Relaxed structures from a DFT study of one H2 molecule in amorphous SiO2 of ordinary density, built by bond switching

They can include metastable forms, forms that only their symmetry keeps from distorting, and reference structures, such as a clean host or a free molecule. Many lattices were held, and may come from another functional. Learned potentials proposed many of the starting structures, and made any amorphous part.

A cell of the film with one added H2 (2 H, 72 O and 36 Si atoms), relaxed in r2SCAN+rVV10:
110
Lattice="11.7756 0.2864 0.1297 0.2856 11.2206 -0.2458 0.1298 -0.2514 12.2346" pbc="T T T"
O 3.248 4.201 0.004
Si 11.579 8.24 0.104
O 9.652 4.527 0.332
O 10.292 9.201 0.292
O 1.126 2.719 0.422
O 6.593 5.247 0.617
O 0.375 0.262 0.694
O 5.527 10.944 0.815
Si 8.885 9.702 0.931
O 3.542 1.742 0.964
Si 2.608 3.066 0.967
O 0.833 7.984 1.221
H 3.061 9.359 1.201
O 8.633 2.322 1.253
O 9.128 11.078 1.725
H 3.535 9.314 1.776
Si 4.659 0.996 1.876
O 8.313 8.655 2.016
O 5.874 2.007 2.213
Si 6.331 5.26 2.208
O 2.715 6.317 2.172
Si 0.089 0.305 2.309
Si 9.087 1.364 2.453
O 2.53 3.675 2.466
O 4.817 4.892 2.534
Si 1.378 7.151 2.481
O 6.69 6.736 2.737
O 11.591 10.396 2.742
O 10.656 1.635 2.759
O 0.232 6.051 2.842
O 7.191 4.147 3.001
Si 3.288 5.023 2.959
O 9.302 6.407 3.012
O 1.404 0.735 3.131
Si 8.069 7.483 3.087
O 4.003 0.534 3.28
Si 6.758 2.646 3.408
O 8.119 1.791 3.672
O 1.709 8.11 3.735
Si 10.683 6.711 3.799
O 10.657 8.319 4.014
Si 10.944 9.89 4.141
Si 2.644 0.512 4.151
O 3.15 5.166 4.549
O 9.558 10.62 4.518
O 7.939 8.022 4.595
O 2.861 10.291 4.639
O 5.898 2.592 4.78
Si 1.769 9.158 4.964
O 10.788 5.986 5.222
O 2.62 1.651 5.298
O 12.077 10.136 5.272
O 6.87 0.284 5.733
Si 8.629 10.891 5.823
Si 6.163 1.705 6.113
Si 3.171 5.197 6.156
Si 7.97 8.002 6.208
O 2.116 8.389 6.329
O 8.361 9.515 6.637
Si 3.245 2.103 6.726
O 1.758 5.764 6.692
O 4.254 6.276 6.686
O 6.549 7.471 6.721
O 3.388 3.717 6.758
Si 10.552 6.431 6.758
O 4.741 1.475 6.856
O 9.053 7.004 6.862
O 9.184 0.751 6.951
O 7.226 2.504 7.04
Si 1.413 7.252 7.239
O 11.57 7.604 7.254
O 10.767 5.113 7.624
Si 5.549 6.578 7.6
Si 8.466 1.866 7.877
O 2.293 1.608 7.957
O 6.064 5.074 7.988
O 9.383 3.062 8.403
O 1.984 7.462 8.717
Si 10.571 4.069 8.815
O 5.289 7.461 8.94
O 11.891 3.165 8.974
O 7.851 1.036 9.13
Si 1.509 2.189 9.26
Si 5.913 4.426 9.466
O 6.025 2.828 9.682
O 2.443 3.332 9.886
O 4.49 4.924 10.058
O 10.246 4.951 10.133
Si 7.112 1.804 10.342
O 7.107 5.119 10.285
Si 2.141 7.368 10.311
O 1.21 1.06 10.42
Si 5.126 8.042 10.443
O 5.675 9.559 10.613
Si 3.098 4.506 10.751
O 2.146 5.809 10.777
O 3.541 8.033 10.787
O 0.853 8.122 10.942
O 8.239 2.679 11.09
O 6.421 0.718 11.294
O 6.004 7.172 11.509
Si 9.973 5.563 11.611
Si 7.097 5.988 11.63
O 10.728 1.97 11.706
O 8.637 6.5 11.738
Si 6.499 10.461 11.676
Si 0.488 1.268 11.873
O 7.914 9.734 12.008
O 11.195 6.469 12.114
Si 9.397 2.755 12.199

A cell of the film with one added H2 (2 H, 72 O and 36 Si atoms), relaxed in r2SCAN+rVV10:
110
Lattice="11.7756 0.2864 0.1297 0.2856 11.2206 -0.2458 0.1298 -0.2514 12.2346" pbc="T T T"
O 3.235 4.215 0.004
Si 11.583 8.242 0.102
O 9.656 4.523 0.337
O 10.292 9.199 0.296
O 1.122 2.721 0.422
O 6.591 5.249 0.626
O 0.377 0.261 0.699
O 5.492 10.93 0.801
Si 8.883 9.697 0.936
O 3.543 1.758 0.961
Si 2.602 3.076 0.966
O 0.856 7.997 1.207
O 8.631 2.319 1.258
O 9.126 11.074 1.727
Si 4.65 0.991 1.867
O 8.317 8.649 2.024
O 5.878 1.987 2.208
Si 6.331 5.253 2.217
O 2.727 6.328 2.177
Si 0.086 0.302 2.313
Si 9.085 1.359 2.456
O 2.52 3.686 2.464
O 4.816 4.887 2.545
Si 1.392 7.169 2.474
O 11.585 10.393 2.745
O 10.654 1.633 2.759
O 0.244 6.074 2.843
O 6.698 6.724 2.753
O 7.187 4.132 3.004
Si 3.286 5.027 2.964
O 9.315 6.41 3.025
O 1.398 0.73 3.141
Si 8.075 7.478 3.097
O 3.993 0.528 3.269
Si 6.755 2.631 3.408
O 8.117 1.781 3.676
O 1.726 8.148 3.711
Si 10.697 6.716 3.809
O 10.667 8.32 4.045
Si 2.645 0.52 4.155
Si 10.949 9.893 4.152
O 9.564 10.623 4.53
O 3.139 5.166 4.554
O 7.943 8.024 4.602
O 2.871 10.309 4.662
O 5.891 2.574 4.779
Si 1.78 9.171 4.962
O 0.313 9.863 5.146
O 10.809 5.974 5.225
O 2.634 1.667 5.293
H 11.331 2.964 5.627
O 6.873 0.275 5.747
Si 8.635 10.889 5.835
H 11.249 2.28 5.914
Si 6.163 1.697 6.118
Si 3.178 5.196 6.16
Si 7.981 8 6.215
O 2.126 8.381 6.313
O 8.375 9.51 6.649
Si 3.249 2.105 6.729
O 1.77 5.762 6.711
O 4.269 6.274 6.677
O 6.563 7.469 6.736
O 3.399 3.718 6.766
Si 10.566 6.428 6.76
O 4.742 1.47 6.865
O 9.066 6.996 6.859
O 9.186 0.751 6.963
O 7.226 2.504 7.039
Si 1.422 7.257 7.238
O 11.58 7.607 7.249
O 10.783 5.117 7.635
Si 5.555 6.574 7.603
Si 8.465 1.871 7.881
O 2.289 1.608 7.954
O 6.068 5.07 7.994
O 9.378 3.072 8.406
O 1.996 7.489 8.712
Si 10.573 4.07 8.821
O 5.282 7.453 8.942
O 11.887 3.156 8.984
O 7.85 1.04 9.133
Si 1.508 2.183 9.261
Si 5.912 4.423 9.472
O 6.021 2.825 9.691
O 2.445 3.326 9.885
O 4.488 4.923 10.059
O 10.251 4.952 10.14
Si 7.11 1.802 10.349
O 7.105 5.114 10.294
Si 2.141 7.374 10.307
O 1.211 1.056 10.423
Si 5.124 8.037 10.444
O 5.678 9.553 10.602
Si 3.092 4.508 10.744
O 2.137 5.81 10.754
O 3.541 8.028 10.797
O 0.843 8.12 10.93
O 8.237 2.678 11.097
O 6.424 0.712 11.3
O 6.006 7.171 11.511
Si 9.977 5.561 11.619
Si 7.097 5.986 11.637
O 10.726 1.963 11.709
O 8.638 6.495 11.745
Si 6.491 10.453 11.676
Si 0.488 1.265 11.876
O 7.903 9.727 12.021
O 11.196 6.469 12.126
Si 9.397 2.751 12.203

A cell of the film with one added H2 (2 H, 72 O and 36 Si atoms), relaxed in r2SCAN+rVV10:
110
Lattice="11.7756 0.2864 0.1297 0.2856 11.2206 -0.2458 0.1298 -0.2514 12.2346" pbc="T T T"
O 3.247 4.206 0.003
Si 11.586 8.248 0.093
O 9.66 4.527 0.333
O 10.3 9.212 0.28
O 1.125 2.722 0.423
O 6.582 5.208 0.59
O 0.37 0.265 0.699
O 5.492 10.925 0.81
Si 8.894 9.707 0.929
O 3.54 1.752 0.973
Si 2.606 3.075 0.969
O 0.856 7.999 1.202
O 8.634 2.331 1.262
O 9.133 11.086 1.717
Si 4.648 0.985 1.879
O 8.345 8.658 2.022
O 5.876 1.98 2.219
Si 6.336 5.243 2.184
O 2.732 6.341 2.179
Si 0.083 0.306 2.313
Si 9.088 1.368 2.457
O 2.524 3.696 2.463
O 4.82 4.899 2.531
Si 1.391 7.176 2.472
O 6.723 6.722 2.676
O 11.582 10.396 2.745
O 10.656 1.639 2.767
O 0.251 6.074 2.84
O 7.186 4.133 2.992
Si 3.293 5.037 2.96
O 9.325 6.4 3.008
O 1.398 0.734 3.135
Si 8.087 7.47 3.07
O 3.99 0.521 3.281
Si 6.755 2.634 3.41
O 8.118 1.786 3.679
O 1.713 8.158 3.709
Si 10.699 6.713 3.801
H 4.67 8.081 3.905
O 10.656 8.318 4.03
Si 10.938 9.891 4.146
Si 2.636 0.524 4.159
O 9.55 10.62 4.517
O 3.154 5.167 4.551
H 4.75 7.988 4.64
O 7.927 7.995 4.581
O 2.846 10.322 4.678
O 5.897 2.59 4.784
Si 1.764 9.173 4.967
O 10.808 5.98 5.219
O 2.62 1.679 5.291
O 12.067 10.142 5.279
O 6.862 0.279 5.734
Si 8.62 10.883 5.823
Si 6.158 1.701 6.117
Si 3.169 5.197 6.157
Si 7.965 7.986 6.193
O 2.106 8.381 6.318
O 8.35 9.499 6.623
Si 3.241 2.109 6.727
O 1.751 5.758 6.687
O 4.245 6.279 6.695
O 6.547 7.454 6.714
O 3.391 3.722 6.767
Si 10.553 6.421 6.754
O 9.052 6.991 6.846
O 4.734 1.473 6.857
O 9.173 0.735 6.962
O 7.221 2.494 7.05
Si 1.408 7.247 7.235
O 11.565 7.594 7.262
O 10.755 5.1 7.619
Si 5.548 6.567 7.601
Si 8.46 1.853 7.888
O 2.286 1.609 7.953
O 6.057 5.058 7.979
O 9.381 3.048 8.414
O 1.995 7.46 8.707
Si 10.565 4.065 8.819
O 5.3 7.45 8.941
O 11.89 3.167 8.981
O 7.845 1.028 9.143
Si 1.507 2.188 9.261
Si 5.913 4.418 9.462
O 6.021 2.822 9.692
O 2.448 3.327 9.885
O 4.493 4.922 10.057
O 10.243 4.955 10.133
O 7.112 5.12 10.267
Si 2.145 7.365 10.303
O 1.208 1.06 10.422
Si 7.107 1.798 10.355
Si 5.13 8.032 10.443
O 5.682 9.547 10.609
Si 3.098 4.504 10.747
O 2.144 5.806 10.768
O 3.545 8.026 10.784
O 0.851 8.12 10.922
O 8.235 2.677 11.099
O 6.415 0.715 11.31
O 6.003 7.158 11.512
Si 9.975 5.565 11.613
Si 7.094 5.972 11.624
O 10.726 1.968 11.708
O 8.631 6.49 11.747
Si 6.489 10.453 11.683
Si 0.487 1.27 11.876
O 7.906 9.731 12.022
O 11.193 6.477 12.115
Si 9.397 2.756 12.203

A cell of the film with one added H2 (2 H, 72 O and 36 Si atoms), relaxed in r2SCAN+rVV10:
110
Lattice="11.7756 0.2864 0.1297 0.2856 11.2206 -0.2458 0.1298 -0.2514 12.2346" pbc="T T T"
O 3.239 4.199 -0.009
Si 11.586 8.234 0.102
O 10.294 9.188 0.298
O 1.125 2.712 0.42
O 9.654 4.52 0.352
O 6.575 5.26 0.617
O 0.369 0.257 0.686
O 5.488 10.915 0.791
Si 8.886 9.681 0.942
O 3.546 1.745 0.952
Si 2.607 3.064 0.959
O 8.638 2.293 1.245
O 0.855 7.983 1.21
O 9.128 11.056 1.738
Si 4.652 0.977 1.86
O 8.324 8.628 2.028
O 5.885 1.964 2.198
Si 6.331 5.249 2.209
O 2.727 6.314 2.167
Si 0.089 0.298 2.301
Si 9.089 1.346 2.453
O 2.529 3.673 2.458
Si 1.393 7.154 2.475
O 4.82 4.88 2.554
O 11.597 10.389 2.74
O 10.657 1.625 2.758
O 6.707 6.709 2.767
O 0.248 6.058 2.851
O 7.194 4.112 2.96
Si 3.287 5.017 2.96
O 9.319 6.39 3.042
O 1.405 0.727 3.119
Si 8.084 7.464 3.109
O 3.996 0.526 3.267
Si 6.757 2.62 3.393
O 8.122 1.778 3.671
O 1.735 8.13 3.713
Si 10.703 6.711 3.817
O 10.669 8.319 4.018
Si 2.642 0.516 4.144
Si 10.956 9.889 4.144
O 3.126 5.162 4.548
O 9.573 10.622 4.524
O 7.959 8.015 4.613
O 2.87 10.304 4.647
O 5.894 2.578 4.765
Si 1.788 9.16 4.958
O 0.317 9.844 5.143
H 8.005 4.89 5.217
O 10.819 6.001 5.247
O 2.608 1.665 5.282
O 6.872 0.276 5.716
Si 8.634 10.899 5.819
H 7.834 4.721 5.923
Si 6.149 1.688 6.099
Si 3.187 5.193 6.153
Si 7.993 8.01 6.227
O 2.148 8.381 6.313
O 8.365 9.531 6.644
Si 3.238 2.1 6.713
O 1.789 5.764 6.724
O 4.288 6.267 6.656
O 6.58 7.469 6.749
O 4.724 1.448 6.832
O 3.408 3.712 6.751
Si 10.582 6.452 6.781
O 9.177 0.771 6.943
O 9.094 7.045 6.898
O 7.189 2.485 7.052
Si 1.448 7.262 7.247
O 11.607 7.619 7.27
O 10.791 5.134 7.65
Si 5.563 6.569 7.599
O 2.285 1.615 7.947
Si 8.452 1.875 7.874
O 6.073 5.063 7.99
O 9.352 3.097 8.377
O 2.024 7.496 8.719
Si 10.561 4.069 8.816
O 5.272 7.444 8.937
O 11.862 3.133 8.963
O 7.869 1.042 9.139
Si 1.495 2.187 9.249
Si 5.913 4.416 9.469
O 6.027 2.818 9.692
O 2.41 3.348 9.873
O 4.484 4.909 10.046
O 10.246 4.931 10.15
O 7.102 5.115 10.289
Si 2.154 7.383 10.315
O 1.213 1.058 10.414
Si 7.12 1.801 10.352
Si 5.13 8.043 10.435
O 5.695 9.556 10.583
Si 3.088 4.507 10.739
O 2.152 5.822 10.77
O 3.551 8.045 10.805
O 0.849 8.121 10.934
O 8.241 2.688 11.096
O 6.441 0.709 11.306
O 6.013 7.18 11.502
Si 9.977 5.553 11.624
Si 7.097 5.99 11.63
O 10.731 1.971 11.697
O 8.64 6.489 11.745
Si 6.499 10.447 11.672
Si 0.488 1.264 11.866
O 7.906 9.715 12.028
O 11.201 6.462 12.119
Si 9.401 2.75 12.203

A cell of the film with one added H2 (2 H, 72 O and 36 Si atoms), relaxed in r2SCAN+rVV10:
110
Lattice="11.7756 0.2864 0.1297 0.2856 11.2206 -0.2458 0.1298 -0.2514 12.2346" pbc="T T T"
O 3.212 4.194 0.005
Si 11.577 8.235 0.112
O 10.29 9.193 0.316
O 1.112 2.69 0.442
O 9.659 4.518 0.358
O 0.353 0.234 0.705
O 6.584 5.216 0.653
O 5.486 10.913 0.816
O 3.541 1.743 0.968
Si 2.593 3.056 0.976
Si 8.882 9.68 0.963
O 0.853 7.985 1.213
O 8.623 2.324 1.29
O 9.108 11.069 1.74
Si 4.646 0.977 1.879
O 8.331 8.634 2.06
O 5.873 1.972 2.223
Si 6.324 5.237 2.244
O 2.715 6.312 2.184
Si 0.068 0.277 2.32
Si 9.072 1.35 2.478
O 2.515 3.67 2.474
Si 1.383 7.157 2.482
O 4.806 4.878 2.567
O 10.644 1.613 2.78
O 6.696 6.712 2.765
O 11.565 10.371 2.757
O 0.232 6.065 2.85
O 7.171 4.118 3.043
Si 3.274 5.015 2.976
O 1.389 0.7 3.133
O 9.304 6.386 3.064
Si 8.071 7.461 3.126
O 3.984 0.519 3.281
Si 6.739 2.612 3.433
O 8.103 1.765 3.702
O 1.718 8.135 3.72
Si 10.693 6.701 3.833
O 10.653 8.305 4.068
Si 2.63 0.506 4.157
Si 10.934 9.879 4.169
O 9.548 10.609 4.546
O 3.119 5.164 4.565
O 7.925 8.01 4.629
O 2.862 10.298 4.67
O 5.864 2.545 4.795
Si 1.771 9.159 4.971
O 10.825 5.968 5.25
O 2.595 1.662 5.287
O 12.079 10.136 5.286
O 6.844 0.249 5.764
Si 8.615 10.88 5.848
Si 6.12 1.665 6.134
Si 3.174 5.188 6.171
Si 7.978 7.99 6.242
O 2.122 8.372 6.322
Si 3.207 2.095 6.725
O 1.773 5.756 6.737
O 4.275 6.256 6.688
O 8.37 9.503 6.67
O 3.392 3.705 6.763
Si 10.571 6.421 6.781
O 6.566 7.457 6.776
O 4.691 1.435 6.868
O 9.07 6.99 6.875
O 9.158 0.761 6.962
O 7.167 2.475 7.069
Si 1.425 7.253 7.257
O 11.582 7.6 7.278
Si 5.553 6.553 7.628
O 10.782 5.108 7.655
O 2.221 1.622 7.936
Si 8.431 1.867 7.892
O 6.066 5.047 8.015
O 9.325 3.091 8.398
O 2.005 7.494 8.726
Si 10.532 4.066 8.837
O 11.825 3.128 9.017
O 5.27 7.423 8.972
O 7.854 1.029 9.157
Si 1.464 2.175 9.267
Si 5.903 4.399 9.493
H 4.169 0.629 9.564
O 6.02 2.801 9.72
O 2.395 3.325 9.885
H 3.746 0.372 10.119
O 4.468 4.888 10.06
O 10.207 4.952 10.152
O 7.086 5.099 10.32
Si 2.138 7.372 10.322
O 1.184 1.042 10.43
Si 7.116 1.785 10.378
Si 5.118 8.015 10.471
O 5.694 9.522 10.625
Si 3.068 4.491 10.747
O 2.132 5.807 10.765
O 3.533 8.03 10.821
O 0.835 8.115 10.939
O 8.236 2.674 11.12
O 6.453 0.688 11.335
O 5.978 7.139 11.547
Si 9.958 5.557 11.637
O 10.71 1.948 11.735
Si 7.079 5.963 11.668
Si 6.496 10.428 11.7
O 8.616 6.482 11.78
Si 0.47 1.244 11.889
O 11.183 6.466 12.128
O 7.899 9.689 12.05
Si 9.39 2.747 12.231

A cell of the film with one added H2 (2 H, 72 O and 36 Si atoms), relaxed in r2SCAN+rVV10:
110
Lattice="11.7756 0.2864 0.1297 0.2856 11.2206 -0.2458 0.1298 -0.2514 12.2346" pbc="T T T"
O 3.245 4.228 -0.011
Si 11.6 8.263 0.082
O 9.66 4.549 0.313
O 10.314 9.229 0.271
O 1.146 2.712 0.401
O 6.629 5.23 0.603
O 0.336 0.277 0.683
O 5.521 10.941 0.809
Si 8.905 9.726 0.914
O 3.58 1.786 0.966
Si 2.619 3.087 0.953
O 0.877 8.023 1.184
O 8.658 2.36 1.273
O 9.139 11.105 1.707
Si 4.678 1.007 1.869
O 8.341 8.673 1.997
O 5.906 1.999 2.215
Si 6.347 5.263 2.191
O 2.736 6.346 2.161
Si 0.085 0.312 2.302
O 2.522 3.707 2.447
Si 9.1 1.383 2.461
O 4.827 4.901 2.5
Si 1.399 7.186 2.452
O 6.706 6.747 2.701
O 11.585 10.401 2.731
O 10.667 1.646 2.784
O 0.245 6.094 2.806
Si 3.302 5.043 2.939
O 7.195 4.159 3.009
O 9.316 6.425 2.998
O 1.418 0.725 3.104
Si 8.08 7.498 3.061
O 4.013 0.54 3.266
Si 6.772 2.655 3.415
O 8.134 1.804 3.684
O 1.726 8.156 3.697
Si 10.699 6.729 3.78
O 10.665 8.332 4.028
Si 2.654 0.524 4.135
Si 10.948 9.904 4.138
O 3.178 5.177 4.532
O 9.563 10.634 4.516
O 7.934 8.044 4.565
O 2.875 10.314 4.643
O 5.907 2.604 4.784
Si 1.78 9.18 4.946
O 0.313 9.873 5.13
O 10.817 5.984 5.192
O 2.629 1.673 5.272
O 6.875 0.294 5.734
Si 8.633 10.898 5.822
Si 6.17 1.715 6.116
Si 3.181 5.203 6.138
Si 7.972 8.007 6.178
O 2.122 8.391 6.298
O 8.359 9.516 6.624
Si 3.246 2.11 6.707
O 3.388 3.724 6.747
O 1.761 5.768 6.66
O 4.258 6.279 6.684
Si 10.56 6.433 6.725
O 6.557 7.46 6.69
O 4.742 1.484 6.85
O 9.062 7.006 6.813
O 9.188 0.751 6.958
O 7.235 2.508 7.049
Si 1.418 7.256 7.209
O 11.575 7.605 7.23
O 10.753 5.114 7.595
Si 5.564 6.574 7.584
O 2.284 1.604 7.927
Si 8.475 1.868 7.886
O 6.075 5.067 7.971
O 9.401 3.058 8.417
O 2 7.472 8.682
Si 10.581 4.087 8.803
O 5.328 7.459 8.925
O 11.919 3.21 8.957
O 7.859 1.041 9.139
Si 1.515 2.19 9.237
Si 5.921 4.426 9.453
O 6.022 2.828 9.677
O 2.495 3.288 9.874
O 4.499 4.934 10.041
O 10.268 4.98 10.117
Si 7.104 1.804 10.345
O 7.121 5.113 10.268
Si 2.146 7.344 10.275
O 1.178 1.066 10.389
Si 5.143 8.016 10.434
O 5.681 9.536 10.613
Si 3.104 4.498 10.721
O 2.116 5.775 10.707
O 3.56 7.958 10.77
O 0.866 8.116 10.904
O 8.222 2.678 11.109
H 3.195 10.709 11.116
O 6.4 0.713 11.281
O 6.019 7.155 11.507
Si 9.992 5.585 11.597
Si 7.118 5.978 11.617
O 10.725 1.996 11.69
O 8.65 6.513 11.715
Si 6.495 10.455 11.67
H 3.103 10.335 11.75
Si 0.48 1.277 11.855
O 7.923 9.751 11.999
O 11.206 6.491 12.118
Si 9.396 2.775 12.198

A cell of the film with one added H2 (2 H, 72 O and 36 Si atoms), relaxed in r2SCAN+rVV10:
110
Lattice="11.4902 0.0023 0.0494 0.0017 11.7105 0.0344 0.0495 0.0341 11.5699" pbc="T T T"
O 4.954 4.16 0.238
O 2.56 5.83 0.208
Si 6.048 7.622 0.226
O 0.74 7.671 0.257
Si 1.246 2.068 0.352
Si 4.317 2.668 0.387
O 2.729 2.681 0.631
O 1.286 0.512 0.823
O 5.076 6.675 1.1
O 0.189 2.992 1.173
Si 8.126 4.201 1.154
Si 1.544 6.606 1.212
O 7.067 8.394 1.174
Si 6.79 1.516 1.452
Si 5.325 5.139 1.488
O 5.223 1.995 1.589
O 7.909 2.669 1.581
O 9.607 4.681 1.561
O 6.912 5.031 1.857
O 0.581 5.51 1.917
O 9.271 9.268 2.048
Si 11.076 4.238 2.085
O 2.397 7.452 2.322
Si 1.238 11.52 2.307
Si 7.822 8.718 2.535
O 2.157 10.177 2.468
O 11.185 11.063 2.595
O 7.133 0.528 2.655
O 4.34 4.7 2.665
O 0.177 8.481 2.816
Si 10.542 9.618 2.957
Si 1.753 8.72 3.106
O 1.71 0.961 3.293
O 7.072 9.815 3.442
O 7.916 7.417 3.489
O 10.873 3.796 3.638
H 4.772 7.44 3.579
Si 7.152 11.319 4.007
H 5.107 7.811 4.133
O 3.399 2.789 4.224
Si 4.183 4.195 4.179
O 10.08 9.623 4.495
Si 2.439 1.558 4.597
O 8.348 3.759 4.56
O 1.982 8.756 4.7
O 5.671 4.026 4.779
Si 9.921 3.608 4.94
O 3.294 5.33 4.888
O 5.83 11.58 4.889
O 8.483 11.584 4.915
Si 8.228 7.159 5.049
O 9.829 6.889 5.106
O 3.282 0.374 5.277
Si 7.104 4.32 5.451
Si 9.807 10.827 5.517
O 1.294 2.051 5.626
O 10.123 2.184 5.641
O 7.351 5.913 5.599
O 0.883 6.234 5.666
O 4.17 9.625 5.7
O 11.179 11.657 5.721
Si 4.539 11.207 5.768
O 7.826 8.402 6.007
O 10.362 4.614 6.131
Si 2.407 5.888 6.103
Si 10.823 6.155 6.146
Si 2.814 8.819 6.091
Si 11.405 1.444 6.263
O 3.08 7.293 6.584
O 7.115 3.586 6.895
O 9.561 10.158 6.96
O 2.389 4.725 7.219
Si 8.267 9.264 7.306
O 2.032 9.59 7.299
O 4.82 11.504 7.336
O 10.595 6.804 7.607
O 7.146 10.353 7.642
O 4.625 3.36 7.701
O 11.449 1.524 7.884
Si 6.17 3.379 8.188
Si 3.129 3.685 8.216
O 2.409 2.254 8.311
Si 5.706 10.557 8.3
O 5.1 9.059 8.475
O 8.604 8.313 8.554
Si 9.533 7.015 8.809
Si 1.181 1.392 8.906
O 8.583 5.732 8.943
Si 1.745 9.942 8.868
O 6.635 2.024 8.965
O 1.545 11.529 9.045
O 6.266 4.644 9.185
O 0.492 9.091 9.461
O 1.386 6.559 9.565
O 3.081 4.443 9.651
O 3.947 6.953 9.683
O 5.795 11.318 9.711
Si 4.277 8.537 9.764
O 2.963 9.465 9.832
Si 7.423 5.388 10.012
Si 6.044 1.114 10.177
Si 2.773 5.939 10.164
O 10.355 7.197 10.183
Si 0.4 7.67 10.252
O 0.849 2.033 10.36
O 4.647 1.834 10.615
O 6.887 6.747 10.707
O 8.028 4.39 11.123
O 5.178 8.766 11.079
O 6.981 0.981 11.499

A cell of the film with one added H2 (2 H, 72 O and 36 Si atoms), relaxed in r2SCAN+rVV10:
110
Lattice="11.4902 0.0023 0.0494 0.0017 11.7105 0.0344 0.0495 0.0341 11.5699" pbc="T T T"
O 4.948 4.173 0.234
O 2.557 5.832 0.201
Si 6.039 7.625 0.229
O 0.738 7.674 0.244
Si 1.242 2.073 0.348
Si 4.315 2.677 0.381
O 2.727 2.683 0.624
O 1.277 0.518 0.823
Si 8.124 4.203 1.149
O 5.077 6.686 1.122
O 0.187 2.999 1.168
Si 1.543 6.612 1.203
O 7.066 8.404 1.164
Si 6.787 1.521 1.449
Si 5.321 5.144 1.49
O 5.222 2.007 1.585
O 7.911 2.67 1.572
O 9.604 4.687 1.556
O 6.909 5.029 1.854
O 0.577 5.518 1.911
Si 11.073 4.245 2.08
O 9.262 9.272 2.055
O 2.395 7.46 2.311
Si 1.23 11.526 2.307
Si 7.81 8.724 2.533
O 2.15 10.183 2.466
O 11.177 11.067 2.598
O 7.127 0.538 2.658
O 4.336 4.693 2.663
O 0.171 8.484 2.805
Si 10.537 9.62 2.959
Si 1.747 8.723 3.098
O 1.704 0.968 3.292
O 7.056 9.822 3.435
O 7.886 7.423 3.49
O 10.869 3.804 3.633
Si 7.146 11.323 4.006
O 3.39 2.798 4.234
Si 4.179 4.201 4.179
O 10.084 9.619 4.5
Si 2.434 1.561 4.598
O 8.343 3.762 4.557
O 1.977 8.75 4.692
O 5.666 4.03 4.781
Si 9.917 3.611 4.935
O 3.301 5.352 4.88
O 5.831 11.587 4.896
O 8.483 11.581 4.907
Si 8.219 7.161 5.046
O 9.821 6.883 5.087
O 3.28 0.373 5.269
Si 7.101 4.321 5.451
Si 9.805 10.827 5.516
O 1.291 2.051 5.629
O 10.121 2.186 5.631
O 7.346 5.914 5.601
O 0.877 6.233 5.666
O 4.17 9.618 5.674
O 11.176 11.658 5.721
Si 4.534 11.202 5.762
O 7.831 8.404 6.007
O 10.356 4.615 6.128
Si 2.404 5.892 6.098
Si 10.813 6.158 6.136
Si 2.812 8.822 6.081
Si 11.399 1.446 6.262
O 3.071 7.297 6.585
O 7.113 3.584 6.893
O 9.555 10.166 6.962
O 2.394 4.721 7.207
Si 8.261 9.271 7.306
O 2.035 9.602 7.286
O 4.802 11.491 7.333
O 10.576 6.813 7.593
O 7.137 10.36 7.632
O 4.623 3.351 7.699
O 11.438 1.525 7.883
Si 6.168 3.374 8.186
Si 3.126 3.68 8.209
O 2.401 2.253 8.305
Si 5.699 10.555 8.298
O 5.104 9.053 8.476
O 8.593 8.322 8.557
Si 9.522 7.022 8.803
Si 1.172 1.392 8.903
O 8.569 5.741 8.939
Si 1.742 9.944 8.857
O 6.639 2.02 8.962
O 1.536 11.529 9.04
O 6.26 4.64 9.183
O 0.491 9.085 9.442
H 9.413 11.435 9.543
O 3.077 4.441 9.643
O 1.379 6.551 9.557
O 3.94 6.951 9.675
O 5.787 11.318 9.708
Si 4.271 8.535 9.761
O 2.96 9.467 9.821
Si 7.412 5.39 10.01
Si 6.044 1.113 10.175
Si 2.767 5.936 10.156
O 10.351 7.199 10.174
Si 0.396 7.668 10.24
H 9.24 11.279 10.252
O 0.846 2.036 10.357
O 4.651 1.842 10.61
O 6.869 6.744 10.71
O 8.026 4.394 11.118
O 5.165 8.763 11.081
O 6.974 0.975 11.501
